Relaxed structures: Pm-3m Sr3BiN(110) on F-43m CuI(110)

2 cells of Sr3BiN(110) on 3 of CuI(110), with [1-10] along [1-1-2]; the film is strained by −0.5% and −0.5% in the plane and +0.3% along its normal. The learned potential PET-MAD placed the film on the substrate, for up to three pairs of terminations. DFT then relaxed up to 6 Å on each side of the interface, with the rest of the substrate held and the rest of the film rigid, and the same atoms of each slab alone.

The interface (12 Bi, 27 Cu, 27 I, 12 N and 36 Sr atoms), relaxed in r2SCAN+rVV10:
114
Lattice="4.2321 5.9851 0 -8.4643 5.9851 0 0 0 53.76" pbc="T T F"
I -6.365 7.417 6.727
I -2.132 7.417 6.727
I 2.1 7.417 6.727
Cu -0.018 0.667 7.918
Cu -4.25 6.653 7.918
Cu -0.018 6.653 7.918
Cu -2.094 2.717 8.909
Cu -6.327 8.703 8.909
Cu -2.094 8.703 8.909
I -4.219 4.346 9.041
I 0.013 4.346 9.041
I -4.219 10.332 9.041
Cu -4.226 5.941 11.043
Cu 0.006 5.941 11.043
Cu -4.226 11.926 11.043
I -6.344 7.434 11.165
I -2.112 7.434 11.165
I 2.12 7.434 11.165
Cu -2.116 2.993 13.239
Cu 2.116 2.993 13.239
I -4.232 4.489 13.239
I 0 4.489 13.239
Cu -2.116 8.978 13.239
I -4.232 10.474 13.239
Cu 0 0 15.355
I -2.116 1.496 15.355
Cu -4.232 5.985 15.355
Cu 0 5.985 15.355
I -6.348 7.481 15.355
I -2.116 7.481 15.355
Cu -2.116 2.993 17.471
Cu 2.116 2.993 17.471
I -4.232 4.489 17.471
I 0 4.489 17.471
Cu -2.116 8.978 17.471
I -4.232 10.474 17.471
I -6.315 7.328 19.455
I -2.036 7.41 19.513
I 1.976 7.39 19.457
Cu -0.015 5.746 19.723
Cu -4.155 5.899 19.709
Cu -0.09 0.271 20.234
Cu 0.92 2.155 21.585
Cu -2.198 9.023 21.555
I -4.54 10.058 21.589
Cu -1.535 2.375 21.721
I -4.083 4.278 21.714
Cu -3.212 6.709 21.925
I -0.05 4.533 21.975
Cu -0.353 0.401 22.722
I -6.4 6.731 23.699
I -2.175 7.896 23.935
I 1.846 7.365 24.02
Cu -0.426 6.41 25.16
Sr -3.846 5.547 25.63
Sr 0.407 2.675 25.71
Sr -7.26 5.272 26.904
N -0.58 1.137 27.329
Sr -2.91 2.353 27.289
N -4.87 4.113 27.264
Bi -0.829 5.334 27.424
Bi -5.036 8.368 27.423
Sr 2.458 5.369 28.897
Sr -1.9 8.421 28.853
Sr 0.397 2.327 29.215
Sr -4.08 5.466 29.177
Bi -2.851 2.479 30.915
Sr -0.714 5.509 30.899
N -2.826 6.99 30.937
Sr -4.914 8.52 30.949
N 1.405 4.016 30.953
Bi -7.095 5.444 30.986
Sr 0.341 2.5 32.751
Sr -3.891 5.493 32.751
Sr 2.458 5.493 32.751
Sr -1.775 8.485 32.751
N -0.717 1.004 34.598
Sr -2.833 2.5 34.598
N -4.949 3.997 34.598
Sr -7.065 5.493 34.598
Bi -0.716 5.493 34.598
Bi -4.949 8.485 34.598
Sr 0.341 2.5 36.446
Sr -3.891 5.493 36.446
Sr 2.458 5.493 36.446
Sr -1.775 8.485 36.446
Bi -2.833 2.5 38.294
N 1.399 3.996 38.294
Bi -7.065 5.493 38.294
Sr -0.716 5.493 38.294
N -2.833 6.989 38.294
Sr -4.949 8.485 38.294
Sr 0.341 2.5 40.141
Sr -3.891 5.493 40.141
Sr 2.458 5.493 40.141
Sr -1.775 8.485 40.141
N -0.717 1.004 41.989
Sr -2.833 2.5 41.989
N -4.949 3.997 41.989
Sr -7.065 5.493 41.989
Bi -0.716 5.493 41.989
Bi -4.949 8.485 41.989
Sr 2.385 5.392 43.677
Sr -1.847 8.385 43.677
Sr 0.276 2.406 44.006
Sr -3.956 5.398 44.006
Bi -2.892 2.417 45.547
Bi -7.124 5.41 45.547
N 1.524 4.173 45.697
N -2.708 7.166 45.697
Sr -0.846 5.309 45.784
Sr -5.079 8.301 45.784
Sr 2.608 5.706 47.09
Sr -1.624 8.698 47.09

The strained slab of Pm-3m Sr3BiN(110) alone (12 Bi, 12 N and 36 Sr atoms), relaxed in r2SCAN+rVV10:
60
Lattice="4.2321 5.9851 0 -8.4643 5.9851 0 0 0 34.56" pbc="T T F"
Sr 0.501 2.749 6.639
Sr -3.733 5.742 6.64
N -0.591 1.205 8.047
Sr -2.958 2.347 8.004
N -4.824 4.198 8.048
Sr -7.192 5.337 8.003
Bi -0.801 5.398 8.17
Bi -5.033 8.39 8.171
Sr 2.37 5.396 9.725
Sr -1.859 8.387 9.724
Sr 0.257 2.403 10.062
Sr -3.978 5.398 10.062
Bi -2.876 2.462 11.73
N 1.399 4.02 11.729
Bi -7.108 5.455 11.732
Sr -0.712 5.524 11.747
N -2.833 7.012 11.729
Sr -4.941 8.519 11.748
Sr 0.338 2.517 13.575
Sr -3.894 5.51 13.575
Sr 2.454 5.51 13.575
Sr -1.779 8.502 13.575
N -0.72 1.021 15.422
Sr -2.837 2.517 15.422
N -4.953 4.013 15.422
Sr -7.069 5.51 15.422
Bi -0.72 5.51 15.422
Bi -4.953 8.502 15.422
Sr 0.338 2.517 17.27
Sr -3.894 5.51 17.27
Sr 2.454 5.51 17.27
Sr -1.779 8.502 17.27
Bi -2.837 2.517 19.118
N 1.396 4.013 19.118
Bi -7.069 5.51 19.118
Sr -0.72 5.51 19.118
N -2.837 7.006 19.118
Sr -4.953 8.502 19.118
Sr 0.338 2.517 20.965
Sr -3.894 5.51 20.965
Sr 2.454 5.51 20.965
Sr -1.779 8.502 20.965
N -0.72 1.021 22.813
Sr -2.837 2.517 22.813
N -4.953 4.013 22.813
Sr -7.069 5.51 22.813
Bi -0.72 5.51 22.813
Bi -4.953 8.502 22.813
Sr 2.381 5.409 24.501
Sr -1.851 8.402 24.501
Sr 0.272 2.422 24.829
Sr -3.96 5.415 24.829
Bi -2.896 2.434 26.371
Bi -7.128 5.427 26.371
N 1.52 4.19 26.521
N -2.712 7.183 26.521
Sr -0.85 5.325 26.608
Sr -5.082 8.318 26.608
Sr 2.604 5.723 27.913
Sr -1.628 8.715 27.913
